Relaxed structures: NaAgF2

Films of NaAgF2 were cut with (010) or (100) faces. Each has the bulk's composition, and bare surfaces. Indices refer to the conventional cell of the ordered crystal (C2/m). On the hexagonal axes of the simpler crystal in which Na and Ag aren't told apart, (010) is of the type {11-20}. The in-plane lattice was held at the bulk's, and all atoms relaxed.

NaAgF2 (R-3m), relaxed in PBEsol:
{"group": "R-3m", "cell": {"a": 3.259, "c": 19.638}, "sites": [["Ag", "3b", 0, 0, 0.5], ["F", "6c", 0, 0, 0.3965], ["Na", "3a", 0, 0, 0]]}

The (010) surface of NaAgF2 (R-3m), 9.8 Å film, relaxed in PBEsol:
24
Lattice="6.806 -0.0025 0 -1.5432 5.4303 0 0 0 21.148" pbc="T T F"
F 5.294 0.677 6.53
Na -0.772 2.715 6.545
F -0.031 4.751 6.53
Ag 3.403 -0.001 6.834
Na 0 0 8.047
F 0.68 2.138 8.13
F 4.583 3.29 8.13
Ag 2.631 2.714 8.307
Ag 3.403 -0.001 9.777
F 5.363 0.554 9.751
Na -0.772 2.715 9.769
F -0.101 4.874 9.751
Na 0 0 11.379
F 0.671 2.159 11.397
Ag 2.631 2.714 11.371
F 4.592 3.269 11.397
Ag 3.403 -0.001 12.841
F 5.354 0.575 13.018
F -0.091 4.853 13.018
Na -0.772 2.715 13.101
Ag 2.631 2.714 14.314
Na 0 0 14.603
F 0.74 2.036 14.618
F 4.522 3.392 14.618

The (010) surface of NaAgF2 (R-3m), 9.8 Å film, relaxed in r2SCAN:
24
Lattice="6.8384 0.0059 0 -1.5438 5.3972 0 0 0 21.148" pbc="T T F"
F 5.332 0.673 6.545
F -0.037 4.73 6.545
Na -0.772 2.699 6.565
Ag 3.419 0.003 6.81
Na 0 0 8.064
F 0.678 2.129 8.137
F 4.617 3.274 8.137
Ag 2.647 2.702 8.289
Ag 3.419 0.003 9.782
F 5.397 0.555 9.754
Na -0.772 2.699 9.771
F -0.102 4.848 9.754
Na 0 0 11.377
F 0.67 2.15 11.394
Ag 2.647 2.702 11.366
F 4.625 3.254 11.394
Ag 3.419 0.003 12.859
F 5.388 0.575 13.011
F -0.094 4.828 13.011
Na -0.772 2.699 13.084
Ag 2.647 2.702 14.338
Na 0 0 14.583
F 0.734 2.032 14.603
F 4.56 3.371 14.603

The (100) surface of NaAgF2 (R-3m), 13.6 Å film, relaxed in PBEsol:
20
Lattice="3.2593 0 0 0 6.806 0 0 0 24.9964" pbc="T T F"
F 0 0.698 6.613
Na 1.63 6.129 7.084
Ag 0 2.586 7.359
F 0 4.629 7.58
F 1.63 6.697 9.265
Ag 1.63 1.849 9.82
Na 0 5.256 9.776
F 1.63 3.815 10.351
F 0 5.943 11.937
Ag 0 1.091 12.498
Na 1.63 4.494 12.498
F 0 3.045 13.059
F 1.63 5.173 14.646
Ag 1.63 0.334 15.176
Na 0 3.732 15.22
F 1.63 2.292 15.731
F 0 4.36 17.416
Ag 0 6.402 17.637
Na 1.63 2.86 17.913
F 0 1.484 18.383

The (100) surface of NaAgF2 (R-3m), 13.6 Å film, relaxed in r2SCAN:
20
Lattice="3.241 0 0 0 6.8384 0 0 0 24.9964" pbc="T T F"
F 0 0.722 6.656
Na 1.621 6.182 7.122
Ag 0 2.641 7.348
F 0 4.692 7.597
F 1.621 6.727 9.295
Ag 1.621 1.861 9.847
Na 0 5.289 9.794
F 1.621 3.849 10.353
F 0 5.962 11.949
Ag 0 1.096 12.498
Na 1.621 4.516 12.498
F 0 3.069 13.048
F 1.621 5.182 14.643
Ag 1.621 0.332 15.15
Na 0 3.743 15.202
F 1.621 2.304 15.702
F 0 4.339 17.399
Ag 0 6.39 17.648
Na 1.621 2.85 17.874
F 0 1.471 18.341
